Relaxed structures: I4/mmm Sr3Ti2O7(001) on Pnma CaTiO3(010)

2 cells of Sr3Ti2O7(001) on 1 of CaTiO3(010), with [110] along [001]; the film is strained by −1.2% and −2.7% in the plane and +1.5% along its normal. The learned potential PET-MAD placed the film on the substrate, for up to three pairs of terminations. DFT then relaxed up to 6 Å on each side of the interface, with the rest of the substrate held and the rest of the film rigid, and the same atoms of each slab alone.

The interface (10 Ca, 58 O, 12 Sr and 18 Ti atoms), relaxed in r2SCAN+rVV10:
98
Lattice="5.3625 0 0 0 5.4441 0 0 0 50.4" pbc="T T F"
O 3.027 2.587 6.555
O 5.021 5.307 6.555
Ca 2.774 0.259 6.765
Ca 5.277 2.984 6.765
O 1.096 1.595 8.171
O 1.587 4.319 8.171
Ti 0.003 0.055 8.407
Ti 2.682 2.776 8.406
O 3.775 1.091 8.72
O 4.27 3.814 8.719
O 0.396 0.098 10.366
Ca 5.337 2.506 10.392
O 2.286 2.821 10.367
Ca 2.708 5.226 10.392
O 3.803 1.143 11.949
O 4.24 3.865 11.949
Ti 0 0 12.253
Ti 2.681 2.722 12.253
O 1.122 1.579 12.557
O 1.559 4.302 12.557
Ca 2.637 0.225 14.158
O 3.089 2.623 14.158
Ca 0.044 2.947 14.158
O 4.954 5.345 14.158
O 1.122 1.579 15.759
O 1.559 4.302 15.759
Ti 0 0 16.063
Ti 2.681 2.722 16.063
O 3.803 1.143 16.367
O 4.24 3.865 16.367
O 0.408 0.099 17.968
Ca 5.319 2.497 17.968
O 2.273 2.821 17.968
Ca 2.725 5.219 17.968
O 3.799 1.137 19.571
O 4.25 3.86 19.571
Ti 2.664 2.711 19.864
Ti 0.001 5.429 19.86
O 1.112 1.593 20.163
O 1.575 4.315 20.163
Ca 2.645 0.218 21.791
O 3.046 2.624 21.764
Ca 0.031 2.938 21.791
O 5 5.346 21.763
O 1.136 1.548 23.463
O 1.546 4.27 23.464
Ti 5.324 0.061 23.664
Ti 2.715 2.784 23.664
O 3.807 1.134 23.837
O 4.238 3.856 23.837
O 2.55 2.709 25.65
Sr 5.36 2.685 25.682
O 0.132 5.432 25.65
Sr 2.681 5.407 25.681
O 4.154 1.457 27.581
Ti 2.667 2.685 27.63
O 3.894 4.178 27.579
Ti 0.007 5.408 27.63
O 1.485 1.184 27.69
O 1.2 3.907 27.69
O 2.713 2.69 29.605
Sr 5.359 2.675 29.602
Sr 2.683 5.396 29.602
O 5.331 5.412 29.605
O 1.34 1.321 31.582
O 4.02 1.321 31.581
Ti 2.681 2.684 31.606
O 1.339 4.043 31.581
O 4.021 4.043 31.582
Ti 0 5.406 31.606
Sr -0.001 2.684 33.425
Sr 2.681 5.406 33.425
O 2.681 2.683 33.594
O 5.362 5.405 33.594
O 5.362 2.68 35.922
O 2.681 5.402 35.922
Sr 2.681 2.685 36.09
Sr 0 5.407 36.09
O 1.339 1.32 37.934
O 4.021 1.321 37.935
Ti 0 2.683 37.909
O 1.339 4.043 37.935
O 4.021 4.042 37.934
Ti 2.681 5.405 37.909
Sr 2.684 2.686 39.887
O 5.362 2.679 39.899
Sr 0.003 5.408 39.887
O 2.681 5.402 39.899
O 1.339 1.318 41.888
O 4.022 1.319 41.889
Ti 0.002 2.684 41.924
O 1.341 4.041 41.889
O 4.021 4.04 41.888
Ti 2.683 5.406 41.924
Sr 2.684 2.687 43.688
Sr 0.003 5.409 43.688
O 0 2.678 43.862
O 2.681 5.4 43.862

The strained slab of I4/mmm Sr3Ti2O7(001) alone (28 O, 12 Sr and 8 Ti atoms), relaxed in r2SCAN+rVV10:
48
Lattice="5.3625 0 0 0 5.4441 0 0 0 32" pbc="T T F"
O 2.68 2.677 6.887
O 5.362 5.401 6.887
Sr 5.36 2.68 7.027
Sr 2.679 5.402 7.027
Ti 2.679 2.68 8.831
Ti 5.361 5.403 8.831
O 1.516 1.142 8.867
O 4.196 1.492 8.866
O 1.165 3.865 8.865
O 3.846 4.214 8.866
O 2.68 2.679 10.849
O 5.361 5.401 10.849
Sr 5.361 2.68 10.874
Sr 2.681 5.401 10.874
O 1.339 1.318 12.828
O 4.019 1.317 12.826
O 1.338 4.039 12.826
O 4.02 4.04 12.828
Ti 2.68 2.68 12.851
Ti 5.362 5.402 12.851
Sr 5.361 2.681 14.67
Sr 2.68 5.403 14.67
O 2.68 2.679 14.839
O 5.361 5.401 14.839
O 5.361 2.676 17.168
O 2.68 5.398 17.168
Sr 2.68 2.681 17.335
Sr 5.361 5.403 17.335
O 1.338 1.317 19.18
O 4.02 1.317 19.18
Ti 5.362 2.679 19.155
O 1.339 4.04 19.18
O 4.02 4.039 19.18
Ti 2.68 5.401 19.155
Sr 2.683 2.683 21.132
O 5.361 2.676 21.145
Sr 0.002 5.405 21.132
O 2.68 5.398 21.145
O 1.339 1.314 23.133
O 4.021 1.315 23.135
O 1.34 4.037 23.135
O 4.02 4.036 23.133
Ti 0.001 2.68 23.169
Ti 2.682 5.402 23.169
Sr 2.683 2.683 24.933
Sr 0.002 5.405 24.933
O 5.361 2.675 25.108
O 2.68 5.397 25.108

The interface (10 Ca, 58 O, 12 Sr and 18 Ti atoms), relaxed in r2SCAN+rVV10:
98
Lattice="5.3625 0 0 0 5.4441 0 0 0 51.2" pbc="T T F"
O 3.849 1.16 6.705
O 4.197 3.883 6.702
Ti 5.262 0.09 7.061
Ti 2.783 2.813 7.061
O 1.206 1.425 7.227
O 1.479 4.148 7.228
Ca 2.592 0.178 8.73
Ca 0.092 2.899 8.73
O 3.115 2.633 8.867
O 4.931 5.353 8.866
O 1.131 1.59 10.442
O 1.552 4.312 10.444
Ti 2.668 2.653 10.782
Ti 0.013 5.375 10.783
O 3.813 1.172 11.085
O 4.233 3.894 11.086
O 0.408 0.099 12.652
Ca 5.319 2.497 12.652
O 2.273 2.821 12.652
Ca 2.725 5.219 12.652
O 3.803 1.143 14.253
O 4.24 3.865 14.253
Ti 0 0 14.557
Ti 2.681 2.722 14.557
O 1.122 1.579 14.861
O 1.559 4.302 14.861
Ca 2.637 0.225 16.462
O 3.089 2.623 16.462
Ca 0.044 2.947 16.462
O 4.954 5.345 16.462
O 1.122 1.579 18.063
O 1.559 4.302 18.063
Ti 0 0 18.367
Ti 2.681 2.722 18.367
O 3.803 1.143 18.671
O 4.24 3.865 18.671
Ca 5.325 2.502 20.247
Ca 2.718 5.224 20.247
O 0.399 0.098 20.263
O 2.282 2.82 20.263
O 3.793 1.123 21.905
O 4.249 3.845 21.905
Ti 0.008 0.037 22.194
Ti 2.671 2.759 22.194
O 1.103 1.595 22.435
O 1.577 4.317 22.435
Ca 2.742 0.222 23.925
Ca 5.299 2.943 23.925
O 2.989 2.622 24.087
O 5.053 5.344 24.087
O 2.619 0.104 26.273
O 0.059 2.825 26.273
Sr 5.349 0.111 26.472
Sr 2.691 2.833 26.472
Ti 2.672 0.11 28.257
O 1.354 1.488 28.317
O 4.03 1.462 28.266
Ti 0.006 2.832 28.257
O 1.323 4.21 28.317
O 4.01 4.184 28.265
O 2.694 0.11 30.258
Sr 5.359 0.111 30.262
Sr 2.681 2.833 30.262
O 5.346 2.832 30.258
O 1.337 1.471 32.23
O 4.02 1.472 32.231
O 1.339 4.194 32.231
O 4.019 4.193 32.23
Ti 2.68 0.112 32.255
Ti 5.361 2.834 32.255
Sr 5.361 0.113 34.074
Sr 2.679 2.834 34.074
O 2.679 0.111 34.243
O 5.36 2.833 34.243
O 5.361 0.108 36.572
O 2.679 2.83 36.572
Sr 2.679 0.113 36.739
Sr 5.361 2.835 36.739
Ti 5.361 0.111 38.558
O 1.338 1.471 38.584
O 4.019 1.471 38.583
Ti 2.68 2.833 38.558
O 1.338 4.193 38.583
O 4.019 4.194 38.584
Sr 2.683 0.114 40.536
O 5.361 0.108 40.548
Sr 0.001 2.836 40.536
O 2.679 2.83 40.548
O 1.339 1.469 42.538
O 4.019 1.468 42.537
O 1.338 4.19 42.537
O 4.021 4.191 42.538
Ti 0 0.112 42.573
Ti 2.682 2.834 42.573
Sr 2.683 0.115 44.337
Sr 0.002 2.837 44.337
O 5.361 0.106 44.511
O 2.679 2.828 44.511
